Relaxed structures: Fm-3m NdS(100) on Fm-3m TiC(100)

5 cells of NdS(100) on 9 of TiC(100), with [031] along [011]; the film is strained by +1.2% and +1.2% in the plane and −0.1% along its normal. The learned potential PET-MAD placed the film on the substrate, for up to three pairs of terminations. DFT then relaxed up to 6 Å on each side of the interface, with the rest of the substrate held and the rest of the film rigid, and the same atoms of each slab alone.

The strained slab of Fm-3m NdS(100) alone (25 Nd and 25 S atoms), relaxed in r2SCAN+rVV10:
50
Lattice="9.1767 0 0 0 9.1767 0 0 0 25.6" pbc="T T F"
S 5.484 0.68 6.946
S 9.155 2.515 6.946
S 3.649 4.35 6.946
S 7.32 6.186 6.946
S 1.814 8.021 6.946
Nd 2.731 1.597 7.25
Nd 6.402 3.433 7.25
Nd 0.896 5.268 7.25
Nd 4.567 7.104 7.25
Nd 8.237 8.939 7.25
Nd 5.484 0.679 9.898
Nd 9.155 2.515 9.898
Nd 3.649 4.35 9.898
Nd 7.32 6.185 9.898
Nd 1.814 8.021 9.898
S 2.732 1.597 9.989
S 6.402 3.432 9.989
S 0.896 5.268 9.989
S 4.567 7.103 9.989
S 8.238 8.938 9.989
S 5.485 0.678 12.802
Nd 2.732 1.595 12.802
S 9.156 2.513 12.802
Nd 6.403 3.431 12.802
S 3.65 4.348 12.802
Nd 0.897 5.266 12.802
S 7.32 6.184 12.802
Nd 4.567 7.101 12.802
S 1.814 8.019 12.802
Nd 8.238 8.937 12.802
S 2.732 1.6 15.731
S 6.402 3.436 15.731
S 0.896 5.271 15.731
S 4.567 7.106 15.731
S 8.238 8.942 15.731
Nd 5.487 0.681 15.752
Nd 9.158 2.517 15.752
Nd 3.652 4.352 15.752
Nd 7.323 6.187 15.752
Nd 1.817 8.023 15.752
Nd 2.733 1.598 18.549
Nd 6.403 3.433 18.549
Nd 0.897 5.269 18.549
Nd 4.568 7.104 18.549
Nd 8.239 8.939 18.549
S 5.486 0.682 18.803
S 9.157 2.517 18.803
S 3.651 4.352 18.803
S 7.322 6.188 18.803
S 1.816 8.023 18.803
